Relaxed point defects in GaTaO4 (P2/c)

Each is one defect in a periodic cell, named by the atoms that it adds and removes. Nearby atoms may have rearranged, and its site needn't be the most stable one. Unless it was free, the lattice is the bulk crystal's, which may come from another functional.

Ga in place of one O atom (Ga17O63Ta16, charge -2, atomic moments summing to 0.8 μB), loosely relaxed in r2SCAN:
96
Lattice="9.1889 -5.5746 0.0667 -9.1889 -5.5746 -0.0667 -0.0198 -5.5746 -9.9319" pbc="T T T"
O -1.36 -14.523 -9.644
O -5.663 -11.819 -9.571
O -5.863 -9.119 -9.587
O -1.352 -9.104 -9.551
O -1.226 -6.593 -9.57
O -1.014 -11.818 -9.49
O 3.561 -11.715 -9.535
O 3.344 -9.005 -9.515
Ta 8.772 -10.422 -8.941
Ga -2.267 -13.035 -8.707
Ta -4.6 -10.203 -8.745
Ta -0.036 -10.124 -8.664
Ga 2.261 -7.46 -8.677
Ga 2.35 -12.767 -8.617
Ta 4.62 -10.115 -8.644
Ga -2.446 -7.609 -8.635
Ga 1.172 -14.553 -7.918
O -3.499 -11.835 -7.883
O 0.966 -6.256 -7.9
O 5.654 -11.737 -7.823
O -3.385 -9.051 -7.823
O 5.866 -8.962 -7.787
O 1.212 -8.934 -7.839
O 1.054 -11.53 -7.707
O -1.106 -13.34 -7.088
O -5.542 -10.629 -7.085
O 3.354 -7.754 -7.052
O -5.601 -7.713 -7.061
O -1.153 -5.014 -7.094
O -1.122 -10.496 -7.039
O 3.541 -10.479 -7.031
O -1.288 -7.776 -7.023
Ga -2.311 -9.26 -6.169
Ga 6.956 -9.26 -6.161
Ga 2.259 -9.235 -6.203
Ta 4.612 -6.623 -6.194
Ta -4.552 -6.514 -6.195
Ta -0.03 -6.547 -6.249
Ta -0.005 -12.06 -6.148
Ga -6.783 -9.335 -6.144
O -3.549 -10.531 -5.375
O -3.347 -7.728 -5.352
O 1.231 -7.707 -5.374
O 1.225 -13.165 -5.274
O 1.025 -10.437 -5.321
O 5.672 -10.444 -5.292
O 5.907 -7.721 -5.328
O 1.014 -5.035 -5.278
O -1.107 -11.724 -4.562
O -5.84 -8.983 -4.551
O 3.355 -8.954 -4.576
O -5.653 -6.168 -4.588
O -1.096 -6.195 -4.577
O -1.215 -3.405 -4.605
O -1.263 -8.987 -4.537
O 3.55 -6.221 -4.55
Ta -4.593 -10.183 -3.757
Ga -2.295 -7.423 -3.753
Ta -0.02 -10.141 -3.669
Ta 4.572 -10.116 -3.694
Ga 6.926 -7.476 -3.679
Ga -6.91 -7.43 -3.749
Ga 2.266 -7.447 -3.723
Ta -0.012 -4.585 -3.712
O 1.024 -11.776 -2.915
O -3.397 -8.972 -2.923
O 1.267 -8.991 -2.908
O -3.561 -6.192 -2.92
O 1.045 -6.197 -2.884
O 1.242 -3.424 -2.856
O 5.82 -8.976 -2.843
O 5.658 -6.205 -2.841
O -1.105 -10.523 -2.061
O -5.856 -7.725 -2.127
O -1.28 -7.725 -2.121
O 3.372 -7.727 -2.092
O -1.093 -4.957 -2.1
O -5.656 -4.934 -2.126
O 3.534 -4.949 -2.059
O -1.27 -2.192 -2.138
Ga -2.367 -9.22 -1.33
Ta -4.6 -6.565 -1.292
Ga -2.299 -3.68 -1.285
Ga 2.283 -9.264 -1.215
Ta -0.017 -6.568 -1.25
Ta 4.611 -6.586 -1.231
Ga 2.287 -3.701 -1.219
Ta 0.012 -1.021 -1.224
O 1.244 -7.74 -0.617
O 1.045 -10.551 -0.488
O -3.387 -7.728 -0.426
O -3.527 -4.984 -0.445
O 1.044 -4.947 -0.375
O 5.66 -4.941 -0.371
O 1.254 -2.194 -0.383
O 5.734 -7.812 -0.342

Ga in place of one Ta atom (Ga17O64Ta15, charge -2), loosely relaxed in r2SCAN:
96
Lattice="9.1889 -5.5746 0.0667 -9.1889 -5.5746 -0.0667 -0.0198 -5.5746 -9.9319" pbc="T T T"
O -1.246 -14.514 -9.581
O -5.652 -11.787 -9.586
O -5.844 -9.013 -9.594
O -1.078 -11.753 -9.534
O 3.503 -11.808 -9.494
O -1.268 -8.985 -9.545
O 3.328 -8.999 -9.511
O -1.1 -6.207 -9.533
Ga -0.018 -15.681 -8.695
Ga -2.268 -13.104 -8.729
Ga 2.231 -13.105 -8.656
Ta -4.604 -10.162 -8.734
Ta 4.566 -10.162 -8.651
Ta -0.017 -10.137 -8.692
Ga -2.309 -7.437 -8.707
Ga 2.274 -7.439 -8.679
O -3.539 -11.809 -7.892
O 1.041 -11.754 -7.851
O -3.362 -9 -7.876
O 1.065 -6.209 -7.854
O 1.211 -14.518 -7.808
O 5.616 -11.788 -7.8
O 1.233 -8.986 -7.841
O 5.81 -9.014 -7.794
O -5.634 -10.527 -7.095
O -1.06 -10.519 -7.06
O -5.838 -7.733 -7.089
O -1.264 -7.746 -7.064
O -1.278 -13.295 -7.045
O 3.515 -10.516 -7.011
O 3.355 -7.736 -7.036
O -1.043 -4.933 -7.04
Ga -6.947 -9.283 -6.306
Ta -0.017 -6.502 -6.298
Ta 0.008 -12.174 -6.233
Ga -2.297 -9.259 -6.231
Ga 6.924 -9.294 -6.173
Ga 2.264 -9.234 -6.189
Ta -4.62 -6.575 -6.232
Ta 4.606 -6.585 -6.185
O -3.543 -10.52 -5.393
O 1.044 -10.519 -5.373
O -3.366 -7.735 -5.384
O 1.224 -7.702 -5.373
O 1.239 -13.298 -5.33
O 5.633 -10.514 -5.321
O 5.839 -7.741 -5.31
O 1.064 -4.948 -5.327
O -1.053 -11.787 -4.598
O -5.85 -9.003 -4.629
O -1.256 -9.008 -4.585
O 3.338 -8.989 -4.553
O -5.659 -6.207 -4.597
O -1.057 -6.203 -4.578
O -1.246 -3.416 -4.563
O 3.545 -6.215 -4.549
Ta -4.604 -10.148 -3.76
Ga -6.918 -7.466 -3.763
Ga -2.287 -7.465 -3.758
Ta -0.002 -10.174 -3.73
Ta 4.584 -10.138 -3.693
Ga 2.263 -7.452 -3.728
Ga 6.91 -7.453 -3.659
Ta -0.013 -4.6 -3.722
O 1.04 -11.779 -2.876
O -3.355 -9.003 -2.893
O 1.23 -8.991 -2.89
O -3.546 -6.206 -2.924
O 1.037 -6.214 -2.855
O 1.24 -3.434 -2.869
O 5.834 -8.99 -2.835
O 5.628 -6.214 -2.839
O -1.081 -10.523 -2.126
O -5.841 -7.735 -2.136
O -1.256 -7.723 -2.124
O 3.333 -7.741 -2.077
O -5.65 -4.939 -2.132
O -1.061 -4.945 -2.079
O 3.527 -4.945 -2.06
O -1.24 -2.127 -2.081
Ta -4.587 -6.574 -1.289
Ga -2.28 -3.659 -1.265
Ga -2.26 -9.283 -1.214
Ga 2.249 -9.294 -1.214
Ta -0.022 -6.602 -1.221
Ta 4.565 -6.586 -1.203
Ga 2.281 -3.687 -1.223
Ta 0.004 -0.929 -1.158
O 1.027 -10.51 -0.415
O -3.367 -7.733 -0.432
O 1.261 -7.721 -0.407
O 5.819 -7.736 -0.35
O 5.618 -4.953 -0.358
O -3.531 -4.942 -0.442
O 1.043 -4.945 -0.393
O 1.247 -2.173 -0.388

Ga in place of one Ta atom (Ga17O64Ta15, charge -1, atomic moments summing to 0.8 μB), relaxed in r2SCAN:
96
Lattice="9.1889 -5.5746 0.0667 -9.1889 -5.5746 -0.0667 -0.0198 -5.5746 -9.9319" pbc="T T T"
O -1.251 -14.556 -9.557
O -5.651 -11.785 -9.583
O -5.884 -9.014 -9.563
O -1.073 -11.761 -9.538
O 3.508 -11.793 -9.501
O -1.269 -8.984 -9.548
O 3.333 -8.994 -9.515
O -1.101 -6.21 -9.539
Ga -0.019 -15.787 -8.693
Ga -2.276 -13.064 -8.72
Ga 2.24 -13.064 -8.666
Ta -4.602 -10.161 -8.728
Ta 4.565 -10.161 -8.657
Ta -0.018 -10.131 -8.693
Ga -2.313 -7.441 -8.706
Ga 2.278 -7.441 -8.68
O -3.544 -11.793 -7.885
O -3.368 -8.995 -7.872
O 1.216 -14.557 -7.83
O 1.038 -11.763 -7.848
O 5.615 -11.786 -7.804
O 1.233 -8.985 -7.838
O 5.848 -9.014 -7.824
O 1.066 -6.209 -7.847
O -1.246 -13.303 -7.063
O -5.643 -10.527 -7.091
O -1.064 -10.515 -7.062
O -5.853 -7.732 -7.096
O -1.263 -7.743 -7.064
O 3.523 -10.51 -7.017
O 3.363 -7.741 -7.041
O -1.036 -4.937 -7.038
Ga -6.923 -9.285 -6.28
Ta -0.015 -6.524 -6.273
Ta 0 -12.148 -6.216
Ga -2.301 -9.258 -6.227
Ga 6.927 -9.295 -6.175
Ga 2.273 -9.237 -6.188
Ta -4.616 -6.577 -6.235
Ta 4.6 -6.584 -6.176
O 1.235 -13.304 -5.352
O -3.547 -10.519 -5.392
O 1.043 -10.514 -5.368
O -3.367 -7.734 -5.383
O 1.233 -7.708 -5.366
O 5.632 -10.515 -5.327
O 5.847 -7.743 -5.331
O 1.065 -4.947 -5.332
O -1.061 -11.781 -4.591
O -5.847 -8.995 -4.624
O -1.255 -8.998 -4.582
O -5.661 -6.206 -4.603
O -1.054 -6.203 -4.574
O -1.245 -3.412 -4.57
O 3.343 -8.986 -4.549
O 3.545 -6.215 -4.545
Ta -4.603 -10.146 -3.76
Ga -6.915 -7.462 -3.77
Ga -2.29 -7.461 -3.752
Ta -0.007 -10.161 -3.724
Ta 4.586 -10.143 -3.694
Ga 2.272 -7.457 -3.719
Ga 6.9 -7.457 -3.669
Ta -0.01 -4.587 -3.728
O 1.038 -11.779 -2.879
O -3.358 -8.995 -2.897
O 1.229 -8.988 -2.884
O -3.545 -6.206 -2.918
O 1.045 -6.207 -2.862
O 1.24 -3.423 -2.873
O 5.83 -8.987 -2.838
O 5.628 -6.215 -2.843
O -1.081 -10.522 -2.121
O -5.84 -7.733 -2.137
O -1.252 -7.729 -2.103
O 3.324 -7.742 -2.056
O -5.649 -4.94 -2.126
O -1.06 -4.94 -2.084
O 3.53 -4.944 -2.061
O -1.25 -2.133 -2.088
Ta -4.591 -6.577 -1.286
Ga -2.29 -3.662 -1.266
Ga -2.283 -9.285 -1.241
Ga 2.246 -9.295 -1.212
Ta -0.015 -6.574 -1.238
Ta 4.572 -6.584 -1.212
Ga 2.285 -3.684 -1.227
Ta 0 -0.951 -1.182
O 1.021 -10.513 -0.415
O -3.351 -7.731 -0.425
O 1.228 -7.73 -0.389
O 5.626 -4.952 -0.362
O -3.541 -4.935 -0.437
O 1.048 -4.941 -0.391
O 1.246 -2.17 -0.389
O 5.809 -7.742 -0.346

Ta in place of one O atom (Ga16O63Ta17, charge +1), loosely relaxed in r2SCAN:
96
Lattice="9.1889 -5.5746 0.0667 -9.1889 -5.5746 -0.0667 -0.0198 -5.5746 -9.9319" pbc="T T T"
O -5.863 -9.041 -9.661
O -5.672 -11.796 -9.566
O -1.324 -9.031 -9.586
O -1.098 -6.288 -9.571
O -1.257 -14.572 -9.499
O -1.095 -11.827 -9.546
O 3.599 -11.716 -9.509
O 3.347 -8.994 -9.528
Ta 4.67 -10.121 -8.756
Ta -0.038 -15.924 -8.681
Ga -2.553 -13 -8.724
Ta -4.681 -10.087 -8.737
Ta -0.08 -10.137 -8.699
Ga -2.352 -7.502 -8.714
Ga 2.292 -7.498 -8.685
Ta 0.2 -13.186 -8.553
Ga 2.439 -12.113 -8.056
O -3.588 -11.734 -7.861
O 1.254 -9.093 -7.856
O -3.384 -8.97 -7.854
O 5.666 -11.741 -7.814
O -7.966 -9.181 -7.812
O 5.801 -8.967 -7.774
O 1.019 -6.318 -7.82
O -1.257 -13.273 -7.114
O 3.44 -10.619 -7.13
O -5.669 -10.518 -7.082
O -1.259 -7.759 -7.077
O -1.043 -10.483 -7.03
O 3.343 -7.755 -7.044
O -5.729 -7.739 -6.996
O -1.11 -4.991 -7.036
Ga -2.318 -9.286 -6.219
Ga -6.858 -9.238 -6.241
Ga 2.319 -9.233 -6.214
Ga 6.888 -9.234 -6.174
Ta -4.463 -6.57 -6.193
Ta -0.045 -6.616 -6.173
Ta 4.559 -6.556 -6.164
Ta 0.081 -12.017 -6.124
O -3.562 -10.518 -5.38
O 1.108 -10.491 -5.363
O 1.237 -7.751 -5.36
O 1.037 -4.952 -5.374
O 1.271 -13.311 -5.315
O 5.635 -10.487 -5.345
O -3.302 -7.757 -5.345
O 5.822 -7.72 -5.348
O -5.833 -9.003 -4.582
O -1.225 -8.989 -4.582
O 3.358 -8.99 -4.581
O -5.616 -6.2 -4.623
O -1.264 -3.371 -4.628
O -1.122 -11.786 -4.538
O -1.065 -6.187 -4.55
O 3.527 -6.206 -4.537
Ga -6.863 -7.457 -3.782
Ta 0.001 -4.489 -3.814
Ta -4.588 -10.151 -3.732
Ta -0.023 -10.159 -3.706
Ta 4.567 -10.153 -3.684
Ga -2.299 -7.455 -3.712
Ga 2.31 -7.496 -3.744
Ga 6.849 -7.443 -3.688
O 1.089 -6.183 -2.964
O 1.051 -11.791 -2.893
O -3.34 -8.993 -2.899
O 1.235 -8.997 -2.883
O 5.814 -8.976 -2.855
O -3.552 -6.192 -2.909
O 1.229 -3.414 -2.859
O 5.613 -6.214 -2.828
O -1.045 -10.518 -2.083
O -5.85 -7.728 -2.132
O -1.259 -7.717 -2.11
O 3.308 -7.748 -2.082
O -5.674 -4.949 -2.143
O -1.071 -4.913 -2.146
O -1.267 -2.171 -2.112
O 3.536 -4.95 -2.036
Ta 0.013 -6.457 -1.441
Ga -2.252 -9.233 -1.273
Ta -4.626 -6.543 -1.278
Ga -2.352 -3.688 -1.285
Ta 0.004 -1.045 -1.28
Ga 2.253 -9.25 -1.201
Ta 4.551 -6.615 -1.226
Ga 2.294 -3.688 -1.231
O 1.099 -7.702 -0.492
O 1.032 -10.548 -0.405
O -3.389 -7.769 -0.441
O 5.803 -7.747 -0.358
O -3.553 -4.966 -0.426
O 1.026 -4.94 -0.409
O 5.708 -4.938 -0.389
O 1.233 -2.183 -0.378

Ta in place of one O atom (Ga16O63Ta17, charge +3), loosely relaxed in r2SCAN:
96
Lattice="9.1889 -5.5746 0.0667 -9.1889 -5.5746 -0.0667 -0.0198 -5.5746 -9.9319" pbc="T T T"
O -5.685 -11.773 -9.566
O 3.662 -11.664 -9.569
O -1.32 -9.047 -9.575
O -5.903 -8.931 -9.552
O -1.114 -6.34 -9.61
O -1.049 -11.867 -9.514
O 3.36 -8.972 -9.535
O -1.19 -14.607 -9.434
Ga -2.537 -12.98 -8.696
Ta -4.669 -10.114 -8.726
Ta -0.065 -10.104 -8.658
Ta 4.645 -10.101 -8.7
Ga -2.379 -7.527 -8.704
Ga 2.312 -7.508 -8.678
Ta -0.091 -4.955 -8.715
Ta 0.27 -13.22 -8.636
Ga 2.692 -12.727 -8.456
O -3.592 -11.719 -7.851
O -3.394 -8.994 -7.86
O 1.081 -14.762 -7.772
O 5.652 -11.765 -7.816
O 1.262 -9.074 -7.829
O 5.857 -8.951 -7.773
O 1.011 -6.338 -7.809
O -1.154 -13.232 -7.127
O 3.524 -10.569 -7.087
O -5.71 -10.539 -7.097
O -1.261 -7.77 -7.084
O -1.08 -10.486 -7.025
O -5.701 -7.82 -6.962
O 3.356 -7.756 -7.043
O -1.127 -5.026 -7.042
Ga -6.888 -9.274 -6.246
Ga -2.352 -9.255 -6.207
Ga 2.346 -9.257 -6.207
Ga 6.888 -9.267 -6.171
Ta 4.551 -6.557 -6.152
Ta -4.516 -6.521 -6.201
Ta -0.064 -6.653 -6.127
Ta -0.031 -11.972 -6.009
O 1.229 -13.28 -5.407
O -3.588 -10.492 -5.395
O 1.055 -10.493 -5.358
O 5.849 -7.71 -5.366
O 1.017 -4.948 -5.386
O 5.65 -10.491 -5.303
O 1.245 -7.756 -5.335
O -3.329 -7.721 -5.349
O -5.888 -8.989 -4.588
O 3.362 -8.979 -4.564
O -1.226 -8.947 -4.589
O 7.94 -8.906 -4.58
O -5.648 -6.178 -4.613
O -1.17 -11.708 -4.528
O -1.07 -6.172 -4.528
O 3.534 -6.188 -4.528
Ta -4.601 -10.102 -3.753
Ga -6.863 -7.448 -3.805
Ta -0.001 -4.469 -3.826
Ta 4.565 -10.147 -3.668
Ga 2.344 -7.471 -3.723
Ga 6.82 -7.464 -3.691
Ga -2.342 -7.436 -3.714
Ta -0.021 -10.047 -3.647
O 1.093 -6.157 -2.952
O 1.038 -11.768 -2.946
O -3.351 -8.967 -2.895
O 1.27 -8.957 -2.858
O -3.564 -6.177 -2.888
O 5.653 -6.167 -2.871
O 1.206 -3.383 -2.856
O 5.803 -8.956 -2.844
O -1.024 -10.501 -2.063
O -5.865 -7.721 -2.138
O -1.261 -7.726 -2.112
O -5.671 -4.938 -2.108
O -1.087 -4.897 -2.146
O 3.548 -4.933 -2.054
O -1.27 -2.169 -2.14
O 3.326 -7.719 -2.037
Ta -0.031 -6.419 -1.472
Ga -2.275 -9.227 -1.257
Ta -4.634 -6.566 -1.271
Ta 4.633 -6.569 -1.276
Ga -2.366 -3.676 -1.272
Ta 0.043 -1.078 -1.348
Ga 2.296 -9.257 -1.187
Ga 2.3 -3.709 -1.222
O 1.031 -7.747 -0.53
O 1.051 -10.573 -0.395
O -3.354 -7.741 -0.423
O 5.809 -7.745 -0.358
O 1.028 -4.98 -0.357
O -3.573 -4.947 -0.414
O 5.729 -4.915 -0.368
O 1.224 -2.197 -0.376

Ta in place of one O atom (Ga16O63Ta17, charge +5), loosely relaxed in r2SCAN:
96
Lattice="9.1889 -5.5746 0.0667 -9.1889 -5.5746 -0.0667 -0.0198 -5.5746 -9.9319" pbc="T T T"
O -5.641 -11.802 -9.552
O -5.894 -9.033 -9.644
O -1.349 -8.994 -9.593
O -1.14 -6.36 -9.63
O -1.093 -14.66 -9.487
O -0.953 -11.872 -9.467
O 3.566 -11.666 -9.475
O 3.389 -8.979 -9.54
Ta 0.213 -13.45 -8.806
Ga -2.574 -12.864 -8.675
Ta -4.702 -10.074 -8.737
Ta 4.71 -10.084 -8.721
Ta -0.084 -10.015 -8.739
Ga -2.443 -7.518 -8.704
Ga 2.376 -7.54 -8.685
Ta -0.025 -5.161 -8.679
Ga 2.378 -11.954 -8.021
O 1.149 -14.75 -7.863
O -3.583 -11.654 -7.806
O 5.651 -11.724 -7.802
O 1.269 -9.082 -7.841
O -3.417 -8.946 -7.816
O 5.927 -8.928 -7.795
O 1.071 -6.399 -7.752
O -1.068 -13.177 -7.236
O -0.993 -10.558 -7.084
O 3.431 -10.589 -7.11
O -5.709 -10.515 -7.091
O -1.237 -7.784 -7.102
O -5.85 -7.695 -7.055
O -1.092 -5.025 -7.058
O 3.381 -7.782 -7.032
Ga -6.871 -9.245 -6.27
Ga -2.329 -9.3 -6.226
Ga 6.845 -9.324 -6.157
Ga 2.322 -9.242 -6.179
Ta -4.498 -6.624 -6.208
Ta -0.088 -6.693 -6.053
Ta 4.541 -6.546 -6.146
Ta -0.117 -12.042 -5.926
O 1.207 -13.306 -5.392
O -3.553 -10.511 -5.361
O 1.016 -10.542 -5.361
O 5.611 -10.537 -5.354
O 5.856 -7.712 -5.387
O 1.005 -4.949 -5.405
O -3.318 -7.769 -5.342
O 1.247 -7.785 -5.305
O -5.86 -8.992 -4.613
O 3.35 -9.003 -4.558
O -1.198 -8.935 -4.615
O 7.944 -8.867 -4.64
O -5.639 -6.21 -4.644
O -1.185 -11.717 -4.467
O -1.092 -6.155 -4.511
O 3.532 -6.184 -4.526
Ta 0.007 -4.416 -3.861
Ga -6.833 -7.463 -3.808
Ta 4.554 -10.192 -3.691
Ta -4.596 -10.127 -3.731
Ga -2.34 -7.464 -3.694
Ga 2.369 -7.474 -3.715
Ga 6.731 -7.465 -3.659
Ta 0.005 -10.028 -3.64
O 1.054 -11.765 -2.959
O 1.11 -6.134 -2.982
O -3.328 -8.986 -2.881
O 5.799 -9 -2.881
O -3.545 -6.201 -2.895
O 1.2 -3.348 -2.863
O 1.277 -8.953 -2.823
O 5.587 -6.193 -2.811
O -1.078 -4.876 -2.159
O -1.295 -2.183 -2.155
O -1.007 -10.513 -2.063
O -5.84 -7.729 -2.136
O -1.209 -7.725 -2.092
O 3.327 -7.746 -2.055
O -5.657 -4.993 -2.131
O 3.525 -4.933 -2.035
Ta -0.014 -6.358 -1.52
Ta 0.043 -1.102 -1.399
Ga -2.265 -9.244 -1.274
Ta -4.601 -6.574 -1.263
Ga -2.421 -3.666 -1.294
Ga 2.33 -9.314 -1.206
Ta 4.517 -6.576 -1.192
Ga 2.318 -3.671 -1.234
O 1.146 -7.656 -0.504
O 1.055 -10.603 -0.379
O -3.288 -7.753 -0.403
O 5.766 -7.753 -0.356
O -3.537 -4.974 -0.402
O 1.017 -4.926 -0.389
O 5.726 -4.927 -0.354
O 1.215 -2.193 -0.36

Ta in place of one O atom (Ga16O63Ta17, charge +7), loosely relaxed in r2SCAN:
96
Lattice="9.1889 -5.5746 0.0667 -9.1889 -5.5746 -0.0667 -0.0198 -5.5746 -9.9319" pbc="T T T"
O -5.608 -11.829 -9.552
O 3.562 -11.625 -9.588
O -5.868 -9.098 -9.648
O 3.389 -8.973 -9.559
O -1.377 -8.929 -9.608
O -1.12 -6.342 -9.627
O -1.155 -14.737 -9.529
O -0.96 -11.856 -9.407
Ga 2.851 -13.084 -8.858
Ta -0.073 -13.521 -8.758
Ga -2.756 -12.911 -8.701
Ta -4.6 -10.196 -8.696
Ta 4.611 -10.122 -8.661
Ta -0.095 -9.9 -8.741
Ga 2.397 -7.56 -8.675
Ga -2.449 -7.483 -8.712
Ta 0.047 -5.219 -8.661
O 1.141 -14.667 -7.879
O 5.599 -11.77 -7.818
O -3.556 -11.648 -7.75
O 1.293 -9.06 -7.813
O -3.413 -8.967 -7.837
O 5.917 -8.957 -7.811
O 1.117 -6.415 -7.705
O -5.95 -7.698 -7.153
O -1.094 -13.179 -7.146
O -0.902 -10.583 -7.098
O -5.715 -10.518 -7.098
O 3.524 -10.523 -7.053
O -1.22 -7.807 -7.119
O -1.063 -5.023 -7.078
O 3.404 -7.767 -7.022
Ga -6.916 -9.26 -6.269
Ga 2.343 -9.261 -6.164
Ga 6.846 -9.344 -6.166
Ga -2.363 -9.226 -6.203
Ta -4.615 -6.573 -6.234
Ta 4.511 -6.552 -6.078
Ta -0.083 -6.719 -6.02
Ta -0.158 -11.986 -5.832
O 1.177 -13.267 -5.408
O -3.568 -10.478 -5.384
O -3.365 -7.707 -5.376
O 5.847 -7.723 -5.382
O 0.999 -4.951 -5.391
O 5.622 -10.553 -5.348
O 0.997 -10.511 -5.297
O 1.256 -7.781 -5.262
O -5.882 -8.924 -4.668
O -1.206 -8.885 -4.613
O 7.938 -8.873 -4.626
O -5.68 -6.172 -4.641
O 3.351 -8.969 -4.52
O -1.082 -6.143 -4.492
O 3.517 -6.143 -4.494
O -1.221 -11.667 -4.403
Ta -4.62 -10.035 -3.778
Ga -6.883 -7.425 -3.818
Ta 0.002 -4.419 -3.843
Ta 4.58 -10.173 -3.716
Ga 2.382 -7.452 -3.662
Ga 6.745 -7.489 -3.676
Ga -2.345 -7.426 -3.709
Ta -0.004 -9.954 -3.591
O 1.043 -11.712 -2.943
O 5.792 -8.978 -2.86
O -3.33 -8.935 -2.909
O -3.535 -6.178 -2.9
O 1.13 -6.113 -2.927
O 5.639 -6.132 -2.896
O 1.182 -3.322 -2.854
O 1.258 -8.879 -2.734
O -5.859 -7.73 -2.172
O -1.303 -2.185 -2.155
O -5.634 -5.002 -2.137
O -1.053 -4.897 -2.113
O 3.545 -4.89 -2.082
O -1.011 -10.5 -2.043
O -1.167 -7.72 -2.039
O 3.337 -7.716 -1.987
Ta 0.014 -6.343 -1.467
Ta 0.029 -1.11 -1.404
Ga 2.36 -9.378 -1.256
Ga -2.33 -9.273 -1.304
Ta -4.622 -6.59 -1.315
Ta 4.645 -6.5 -1.307
Ga -2.431 -3.663 -1.288
Ga 2.318 -3.667 -1.236
O -3.303 -7.754 -0.454
O 1.085 -10.577 -0.363
O 5.738 -7.737 -0.355
O -3.513 -4.994 -0.391
O 5.706 -4.931 -0.352
O 1.01 -4.901 -0.322
O 1.2 -2.188 -0.339
O 1.277 -7.515 -0.169

Ta in place of one O atom (Ga16O63Ta17, charge -1), loosely relaxed in r2SCAN:
96
Lattice="9.1889 -5.5746 0.0667 -9.1889 -5.5746 -0.0667 -0.0198 -5.5746 -9.9319" pbc="T T T"
O -5.702 -11.769 -9.558
O 3.64 -11.714 -9.565
O -1.314 -9.045 -9.555
O -1.082 -6.273 -9.568
O -1.26 -14.586 -9.538
O -1.368 -11.74 -9.495
O 3.363 -8.986 -9.535
O -5.866 -8.928 -9.542
Ta -0.022 -15.879 -8.692
Ta 0.101 -13.074 -8.702
Ga -2.611 -12.997 -8.681
Ta -0.021 -10.254 -8.698
Ta -4.674 -10.11 -8.688
Ta 4.622 -10.147 -8.713
Ga -2.299 -7.531 -8.712
Ga 2.274 -7.521 -8.676
Ga 2.555 -12.789 -8.501
O 1.289 -9.126 -7.856
O 1.207 -14.751 -7.768
O 5.669 -11.782 -7.821
O -3.65 -11.734 -7.822
O -3.383 -8.998 -7.847
O 5.814 -8.988 -7.777
O 1.016 -6.315 -7.834
O -1.313 -13.246 -7.095
O 3.546 -10.562 -7.072
O -5.705 -10.529 -7.054
O -1.271 -7.727 -7.053
O -1.044 -10.424 -6.973
O -5.704 -7.794 -7.001
O 3.341 -7.748 -7.038
O -1.099 -4.975 -7.049
Ta 0.064 -12.021 -6.208
Ga -6.92 -9.259 -6.223
Ga -2.309 -9.252 -6.196
Ga 2.321 -9.261 -6.215
Ga 6.928 -9.231 -6.156
Ta -0.032 -6.592 -6.173
Ta -4.514 -6.538 -6.215
Ta 4.531 -6.576 -6.113
O 1.284 -13.283 -5.384
O -3.576 -10.51 -5.388
O 1.11 -10.512 -5.371
O 1.235 -7.75 -5.367
O 1.026 -4.963 -5.361
O 5.659 -10.483 -5.314
O -3.327 -7.724 -5.337
O 5.823 -7.727 -5.324
O -1.103 -11.778 -4.566
O -5.846 -8.986 -4.592
O -1.239 -8.978 -4.553
O 3.367 -8.964 -4.575
O -5.628 -6.18 -4.612
O -1.08 -6.208 -4.561
O -1.234 -3.417 -4.595
O 3.509 -6.19 -4.508
Ta -4.588 -10.114 -3.752
Ga -6.895 -7.442 -3.811
Ta -0.021 -10.167 -3.727
Ta 4.583 -10.121 -3.686
Ga 2.247 -7.464 -3.693
Ga 6.919 -7.471 -3.698
Ga -2.284 -7.438 -3.688
Ta 0.007 -4.588 -3.707
O 1.05 -11.791 -2.898
O -3.352 -8.971 -2.896
O 1.261 -9.029 -2.925
O -3.565 -6.176 -2.89
O 1.057 -6.19 -2.918
O 5.674 -6.184 -2.874
O 1.239 -3.387 -2.906
O 5.821 -8.963 -2.831
O -5.854 -7.706 -2.15
O -1.037 -10.517 -2.091
O -1.277 -7.707 -2.066
O 3.377 -7.734 -2.097
O -5.677 -4.918 -2.129
O -1.12 -4.902 -2.129
O 3.565 -4.932 -2.056
O -1.253 -2.157 -2.105
Ga -2.256 -9.224 -1.276
Ta 4.638 -6.585 -1.283
Ta -4.638 -6.531 -1.27
Ga 2.308 -3.658 -1.265
Ta 0.014 -1.028 -1.27
Ga 2.28 -9.245 -1.214
Ta -0.031 -6.46 -1.204
Ga -2.32 -3.691 -1.238
O 1.23 -7.817 -0.561
O 1.028 -4.82 -0.506
O 1.058 -10.558 -0.405
O -3.435 -7.751 -0.423
O 5.829 -7.73 -0.357
O -3.621 -4.923 -0.411
O 5.712 -4.923 -0.387
O 1.258 -2.149 -0.39
